Relaxed surfaces of Ba2CaMgAl2F14 (C2/c)

Miller indices refer to the conventional cell with roughly a = 13.6 Å, b = 5.2 Å, c = 14.6 Å, beta = 91.5°. A slab's termination, or an adsorbate's site, needn't be the most stable one. Unless it was free, the lattice is the bulk crystal's, which may come from another functional.

A (310) slab (12 Al, 12 Ba, 6 Ca, 84 F and 6 Mg atoms), relaxed in r2SCAN:
120
Lattice="10.3359 0 0 -0.3475 14.576 0 0 0 26.5871" pbc="T T F"
F 1.646 4.474 8.29
F 3.08 6.798 8.299
F 1.684 11.645 8.336
F 3.787 13.591 8.404
F 4.28 4.431 8.75
F 9.369 12.916 9.007
F 6.239 1.185 9.063
F 8.296 2.943 9.345
Al 2.845 5.351 9.256
F 9.23 5.611 9.259
F 7.676 10.464 9.266
F 8.275 7.95 9.416
F 5.817 8.487 9.409
Al 2.707 12.594 9.393
F 4.015 11.322 9.494
F 1.53 14.007 9.48
Ba 6.5 5.645 9.718
F 0.603 8.904 9.692
Ca 0.075 3.823 9.796
Ba 6.219 12.814 9.845
Mg 10.022 7.229 9.943
Ca 9.98 11 9.887
Mg -0.324 14.456 9.9
F 8.472 0.427 10.035
Ba 3.741 1.554 10.024
F 0.657 1.695 10.023
Ba 3.274 8.881 10.046
F 1.394 6.22 10.13
Al 7.338 1.8 10.318
Al 7.222 9.101 10.35
F 2.514 3.994 10.543
F 3.886 6.181 10.549
F 6.136 3.13 10.719
F 1.769 11.683 10.727
F 3.551 13.476 10.832
F 8.721 9.488 11.32
F 6.183 10.187 11.321
F 8.332 12.209 11.331
F 6.326 0.694 11.451
F 6.883 7.682 11.498
F 8.04 4.953 11.744
F 8.26 2.274 11.803
F -0.148 13.861 11.788
F 9.758 6.865 11.853
F 0.175 4.36 12.068
F 2.406 1.072 12.358
F 1.935 8.412 12.502
F 5.68 12.776 12.452
F 5.551 5.478 12.623
F 3.665 10.327 12.618
F -0.001 11.393 12.601
F 4.345 2.756 12.721
F 4.383 7.903 12.819
Al 9.117 12.712 12.821
Ba 2.789 5.402 12.86
Al 9.31 5.436 12.896
Ca 6.595 3.537 13.057
Ba 2.346 12.758 13.063
F 8.007 14.112 13.07
Mg 6.241 7.195 13.294
Mg 6.067 14.483 13.294
F 4.475 0.277 13.517
Ba 10.136 1.631 13.524
Ca 5.887 10.852 13.53
Al 3.172 8.953 13.692
Ba 9.693 8.987 13.727
Al 3.365 1.677 13.766
F 8.099 6.486 13.769
F 8.137 11.633 13.867
F 2.147 2.996 13.987
F 8.817 4.062 13.969
F 6.931 8.911 13.964
F 6.802 1.613 14.135
F 0.211 5.977 14.085
F -0.26 13.317 14.229
F 1.971 10.029 14.519
F 2.724 7.524 14.734
F 2.294 0.528 14.799
F 4.442 9.436 14.843
F 4.222 12.115 14.784
F 5.599 6.707 15.089
F 6.156 13.695 15.136
F 4.15 2.18 15.256
F 6.299 4.202 15.266
F 3.761 4.901 15.267
F 8.931 0.913 15.755
F 0.377 2.706 15.861
F 6.346 11.259 15.868
F 8.596 8.208 16.039
F 9.968 10.395 16.044
Al 5.26 5.288 16.237
Al 5.144 12.589 16.269
Ba 9.208 5.509 16.542
F 0.752 8.17 16.458
Mg 2.46 7.16 16.644
F 1.49 12.694 16.564
Ba 8.741 12.835 16.563
F 4.01 13.962 16.553
Ba 6.263 1.575 16.742
Ca 2.502 3.389 16.7
Mg 2.122 14.509 16.688
Ca 2.071 10.566 16.791
F 1.543 5.485 16.895
Ba 5.982 8.744 16.869
F 0.616 0.382 17.107
F 8.467 3.067 17.093
Al 9.775 1.795 17.194
F 6.665 5.902 17.178
F 4.207 6.439 17.171
F 4.186 11.446 17.243
F 4.806 3.925 17.321
F 3.252 8.778 17.328
Al 9.637 9.038 17.331
F 6.243 13.204 17.524
F 3.113 1.473 17.58
F 8.202 9.958 17.837
F 8.695 0.798 18.183
F 0.462 2.744 18.251
F 9.402 7.591 18.288
F 0.5 9.915 18.297

A (310) slab (12 Al, 12 Ba, 6 Ca, 84 F and 6 Mg atoms), relaxed in r2SCAN with the first 46 atoms held:
120
Lattice="10.3359 0 0 -0.3475 14.576 0 0 0 25.773" pbc="T T F"
F 6.224 0.699 11.015
F 6.76 7.589 11.019
F 8.444 9.565 11.051
F 7.959 4.918 11.311
F 9.643 6.894 11.343
F -0.157 13.784 11.347
F 8.15 2.265 11.458
F 0.171 4.408 11.52
F 2.445 1.068 11.99
F 5.722 12.768 12.03
F -0.042 11.365 12.129
F 4.36 2.746 12.33
F 1.949 8.348 12.27
F 3.569 10.349 12.292
Al 9.297 5.438 12.35
F 5.487 5.47 12.386
Al 9.083 12.725 12.385
Ba 2.761 5.487 12.497
F 4.393 7.947 12.457
F 7.998 14.147 12.622
Ca 6.571 3.556 12.675
Ba 2.287 12.768 12.758
Mg 6.241 7.195 12.887
Mg 6.067 14.483 12.887
Ba 10.195 1.621 13.015
Ca 5.911 10.833 13.098
F 4.484 0.242 13.151
F 8.089 6.442 13.316
Ba 9.721 8.902 13.276
Al 3.399 1.664 13.388
F 6.995 8.919 13.387
Al 3.185 8.951 13.423
F 8.122 11.643 13.443
F 8.913 4.04 13.481
F 0.197 6.041 13.503
F 2.188 3.024 13.644
F 6.76 1.621 13.743
F -0.298 13.321 13.783
F 1.975 9.981 14.253
F 4.332 12.124 14.315
F 2.303 0.605 14.426
F 2.839 7.495 14.43
F 4.523 9.471 14.462
F 4.038 4.824 14.722
F 5.722 6.8 14.754
F 6.258 13.69 14.758
F 1.661 4.653 7.924
F 3.224 6.874 7.942
F 3.832 13.758 8.003
F 0.35 1.597 8.058
F 4.277 4.429 8.367
F 6.173 1.255 8.66
F 9.465 12.97 8.685
F 9.352 5.571 8.826
Al 2.891 5.438 8.901
F 5.824 8.414 8.874
F 7.581 10.467 8.892
F 3.91 11.435 8.857
F 8.15 3.033 8.978
F 8.314 7.983 9.06
Al 2.842 12.845 9.084
F 1.633 14.152 9.087
Ca 0.071 3.534 9.161
Ba 6.593 5.58 9.197
Mg 0.044 0.167 9.342
F 0.544 8.999 9.42
Ba 6.268 12.932 9.416
Mg 10.09 7.213 9.484
F 8.393 0.468 9.616
F 1.619 11.705 9.633
Ba 3.744 1.792 9.662
Ca 9.735 11.013 9.688
F 1.558 6.459 9.789
Ba 3.376 8.848 9.791
Al 7.271 1.834 9.945
Al 7.114 9.049 9.936
F 2.52 4.084 10.159
F 4.004 6.181 10.187
F 6.048 3.158 10.352
F 0.422 1.747 10.517
F 3.602 13.426 10.528
F 5.917 10.078 10.81
F 8.213 12.204 10.945
F 4.269 2.185 14.828
F 6.565 4.311 14.963
F 8.88 0.963 15.245
F 1.725 12.642 15.256
F 6.434 11.231 15.421
F 8.478 8.208 15.586
F 9.962 10.305 15.614
Al 5.368 5.34 15.837
Al 5.211 12.555 15.828
Ba 9.106 5.541 15.982
F 0.588 7.93 15.984
F 0.527 2.684 16.14
Ca 2.747 3.376 16.085
Ba 8.738 12.597 16.111
F 4.089 13.921 16.157
Mg 2.392 7.176 16.289
Ba 6.214 1.457 16.357
F 1.602 5.39 16.353
Mg 2.102 14.222 16.431
Ba 5.889 8.81 16.576
Ca 2.075 10.855 16.612
F 0.514 0.237 16.686
Al 9.64 1.544 16.689
F 4.168 6.406 16.713
F 4.332 11.356 16.795
F 8.572 2.954 16.916
F 4.901 3.922 16.881
F 6.658 5.975 16.899
F 3.13 8.818 16.947
Al 9.591 8.951 16.872
F 3.017 1.419 17.088
F 6.309 13.134 17.113
F 8.205 9.96 17.406
F 1.796 12.792 17.715
F 8.65 0.631 17.77
F 9.258 7.516 17.831
F 0.485 9.736 17.849
